Relaxed surfaces of BaSi2O2N2 (P21/c)

Miller indices refer to the conventional cell with roughly a = 4.8 Å, b = 14.4 Å, c = 5.5 Å, beta = 90.0°. A slab's termination, or an adsorbate's site, needn't be the most stable one. Unless it was free, the lattice is the bulk crystal's, which may come from another functional.

A (010) slab (4 Ba, 8 N, 8 O and 8 Si atoms), relaxed in r2SCAN:
28
Lattice="4.8253 0 0 -0.0007 5.4889 0 0 0 29.5196" pbc="T T F"
Ba 3.624 1.363 8.261
O 3.609 4.35 8.83
O 1.205 1.933 8.925
Si 3.834 4.073 10.391
Si 1.4 2.388 10.464
N 3.112 2.518 10.82
N 0.68 3.917 10.821
N 3.11 5.274 11.447
N 0.683 1.19 11.504
Si 1.408 5.126 11.815
Si 3.825 1.328 11.895
O 1.211 4.769 13.377
O 3.579 1.62 13.458
Ba 3.619 4.16 14.388
Ba 1.206 1.329 15.132
O 3.614 0.719 16.142
O 1.246 3.869 16.061
Si 0.999 4.161 17.625
Si 3.417 0.363 17.704
N 4.142 4.299 18.016
N 1.715 0.215 18.072
N 4.145 1.572 18.698
N 1.713 2.971 18.7
Si 0.99 1.416 19.129
Si 3.425 3.101 19.055
O 3.62 3.556 20.595
O 1.215 1.139 20.69
Ba 1.2 4.126 21.258
